Relaxed point defects in TiN4Be5 (Pnnm)

Each is one defect in a periodic cell, named by the atoms that it adds and removes. Nearby atoms may have rearranged, and its site needn't be the most stable one. Unless it was free, the lattice is the bulk crystal's, which may come from another functional.

One N vacancy (Be120N95Ti24, net moment 1 μB), relaxed in r2SCAN:
239
Lattice="-5.0463 0 8.5659 -5.0463 0 -8.5659 0 -19.912 0" pbc="T T T"
N -4.333 -18.685 -7.14
Be -4.267 -16.789 -7.143
Be -4.214 -13.022 -7.134
Be -5.841 -6.92 -7.139
Be -5.832 -3.114 -7.138
N -5.759 -1.234 -7.138
N -6.708 -18.647 -5.712
Be -5.041 -18.19 -5.711
N -5.085 -16.408 -5.711
Ti -3.408 -14.933 -5.728
N -5.126 -13.401 -5.73
Be -5.21 -11.601 -5.724
Be -3.52 -10.394 -5.7
Be -6.568 -9.527 -5.707
Be -4.89 -8.323 -5.71
N -4.979 -6.502 -5.711
Ti -6.685 -4.981 -5.711
N -5.002 -3.509 -5.711
Be -5.045 -1.721 -5.711
N -3.381 -1.268 -5.711
Be -6.047 -19.483 -4.284
N -4.329 -18.685 -4.284
Be -2.676 -18.279 -4.28
Be -4.255 -16.796 -4.285
N -2.588 -16.454 -4.281
Ti -5.929 -14.936 -4.29
N -2.57 -13.458 -4.287
Be -4.254 -12.994 -4.291
Be -2.526 -11.68 -4.284
N -4.192 -11.22 -4.291
N -5.907 -8.691 -4.282
Be -2.526 -8.235 -4.285
Be -5.843 -6.918 -4.283
N -7.527 -6.451 -4.281
Ti -4.162 -4.976 -4.283
N -7.501 -3.459 -4.283
Be -5.832 -3.114 -4.283
Be -7.411 -1.635 -4.283
N -5.759 -1.234 -4.284
Be -4.04 -0.43 -4.284
N -6.707 -18.652 -2.86
Be -5.043 -18.194 -2.858
Be -6.772 -16.878 -2.859
Be -1.721 -16.873 -2.852
N -5.086 -16.406 -2.859
Ti -3.412 -14.928 -2.857
N -5.115 -13.405 -2.864
Be -6.778 -13.08 -2.859
Be -1.745 -13.067 -2.856
Be -5.21 -11.589 -2.862
N -6.866 -11.18 -2.853
N -1.816 -11.184 -2.855
Be -3.53 -10.382 -2.859
Be -6.569 -9.522 -2.853
N -8.286 -8.731 -2.852
N -3.239 -8.724 -2.857
Be -4.891 -8.319 -2.855
Be -8.358 -6.838 -2.854
Be -3.31 -6.84 -2.857
N -4.979 -6.499 -2.856
Ti -6.685 -4.981 -2.855
N -5.002 -3.509 -2.855
Be -8.364 -3.038 -2.855
Be -3.317 -3.038 -2.855
Be -5.045 -1.721 -2.856
N -3.381 -1.267 -2.855
Be -6.05 -19.483 -1.429
Be -0.998 -19.481 -1.427
N -4.331 -18.684 -1.429
Be -7.727 -18.275 -1.431
Be -2.678 -18.279 -1.428
Be -4.258 -16.802 -1.429
N -7.633 -16.47 -1.437
N -2.591 -16.456 -1.428
Ti -5.922 -14.939 -1.431
Ti -0.917 -14.915 -1.416
N -7.589 -13.459 -1.427
N -2.582 -13.455 -1.435
Be -4.259 -12.991 -1.432
Be -7.561 -11.688 -1.425
Be -2.532 -11.674 -1.432
N -9.245 -11.256 -1.4
N -4.193 -11.213 -1.429
N -5.905 -8.688 -1.427
N -0.861 -8.697 -1.428
Be -7.571 -8.236 -1.426
Be -2.525 -8.235 -1.43
Be -5.842 -6.917 -1.428
N -7.527 -6.451 -1.427
N -2.479 -6.452 -1.428
Ti -9.209 -4.976 -1.427
Ti -4.162 -4.976 -1.428
N -7.501 -3.459 -1.428
N -2.455 -3.459 -1.428
Be -5.832 -3.114 -1.428
Be -7.412 -1.635 -1.428
Be -2.365 -1.634 -1.428
N -5.759 -1.234 -1.428
Be -9.086 -0.429 -1.426
Be -4.041 -0.43 -1.428
N -6.708 -18.652 0
N -1.664 -18.648 0
Be -5.044 -18.195 0
Be 0.001 -18.189 0
Be -6.771 -16.879 0
Be -1.724 -16.877 0
N -5.086 -16.41 0
N -0.047 -16.396 0
Ti -8.397 -14.952 0
Ti -3.412 -14.933 0
N -5.109 -13.403 0
Be -6.771 -13.083 0
Be -1.795 -13.06 0
Be -5.209 -11.595 0
Be -0.162 -11.495 0
N -6.857 -11.178 0
N -1.806 -11.205 0
Be -8.537 -10.399 0
Be -3.555 -10.379 0
Be -6.558 -9.52 0
Be -1.536 -9.522 0
N -8.283 -8.732 0
N -3.234 -8.731 0
Be -9.935 -8.331 0
Be -4.888 -8.313 0
Be -8.358 -6.839 0
Be -3.307 -6.833 0
N -10.025 -6.504 0
N -4.976 -6.501 0
Ti -6.685 -4.981 0
Ti -1.638 -4.981 0
N -10.049 -3.509 0
N -5.002 -3.509 0
Be -8.364 -3.038 0
Be -3.317 -3.038 0
Be -5.046 -1.721 0
Be 0.001 -1.721 0
N -8.427 -1.268 0
N -3.381 -1.267 0
Be -6.05 -19.483 1.429
Be -0.998 -19.481 1.427
N -4.331 -18.684 1.429
Be -7.727 -18.275 1.431
Be -2.678 -18.279 1.428
Be -4.258 -16.802 1.429
N -7.633 -16.47 1.437
N -2.591 -16.456 1.428
Ti -5.922 -14.939 1.431
Ti -0.917 -14.915 1.416
N -7.589 -13.459 1.427
N -2.582 -13.455 1.435
Be -4.259 -12.991 1.432
Be -7.561 -11.688 1.425
Be -2.532 -11.674 1.432
N -9.245 -11.256 1.4
N -4.193 -11.213 1.429
N -5.905 -8.688 1.427
N -0.861 -8.697 1.428
Be -7.571 -8.236 1.426
Be -2.525 -8.235 1.43
Be -5.842 -6.917 1.428
N -7.527 -6.451 1.427
N -2.479 -6.452 1.428
Ti -9.209 -4.976 1.427
Ti -4.162 -4.976 1.428
N -7.501 -3.459 1.428
N -2.455 -3.459 1.428
Be -5.832 -3.114 1.428
Be -7.412 -1.635 1.428
Be -2.365 -1.634 1.428
N -5.759 -1.234 1.428
Be -9.086 -0.429 1.426
Be -4.041 -0.43 1.428
N -6.707 -18.652 2.86
Be -5.043 -18.194 2.858
Be -6.772 -16.878 2.859
Be -1.721 -16.873 2.852
N -5.086 -16.406 2.859
Ti -3.412 -14.928 2.857
N -5.115 -13.405 2.864
Be -6.778 -13.08 2.859
Be -1.745 -13.067 2.856
Be -5.21 -11.589 2.862
N -6.866 -11.18 2.853
N -1.816 -11.184 2.855
Be -3.53 -10.382 2.859
Be -6.569 -9.522 2.853
N -8.286 -8.731 2.852
N -3.239 -8.724 2.857
Be -4.891 -8.319 2.855
Be -8.358 -6.838 2.854
Be -3.31 -6.84 2.857
N -4.979 -6.499 2.856
Ti -6.685 -4.981 2.855
N -5.002 -3.509 2.855
Be -8.364 -3.038 2.855
Be -3.317 -3.038 2.855
Be -5.045 -1.721 2.856
N -3.381 -1.267 2.855
Be -6.047 -19.483 4.284
N -4.329 -18.685 4.284
Be -2.676 -18.279 4.28
Be -4.255 -16.796 4.285
N -2.588 -16.454 4.281
Ti -5.929 -14.936 4.29
N -2.57 -13.458 4.287
Be -4.254 -12.994 4.291
Be -2.526 -11.68 4.284
N -4.192 -11.22 4.291
N -5.907 -8.691 4.282
Be -2.526 -8.235 4.285
Be -5.843 -6.918 4.283
N -7.527 -6.451 4.281
Ti -4.162 -4.976 4.283
N -7.501 -3.459 4.283
Be -5.832 -3.114 4.283
Be -7.411 -1.635 4.283
N -5.759 -1.234 4.284
Be -4.04 -0.43 4.284
N -6.708 -18.647 5.712
Be -5.041 -18.19 5.711
N -5.085 -16.408 5.711
Ti -3.408 -14.933 5.728
N -5.126 -13.401 5.73
Be -5.21 -11.601 5.724
Be -3.52 -10.394 5.7
Be -6.568 -9.527 5.707
Be -4.89 -8.323 5.71
N -4.979 -6.502 5.711
Ti -6.685 -4.981 5.711
N -5.002 -3.509 5.711
Be -5.045 -1.721 5.711
N -3.381 -1.268 5.711
N -4.333 -18.685 7.14
Be -4.267 -16.789 7.143
Be -4.214 -13.022 7.134
Be -5.841 -6.92 7.139
Be -5.832 -3.114 7.138
N -5.759 -1.234 7.138
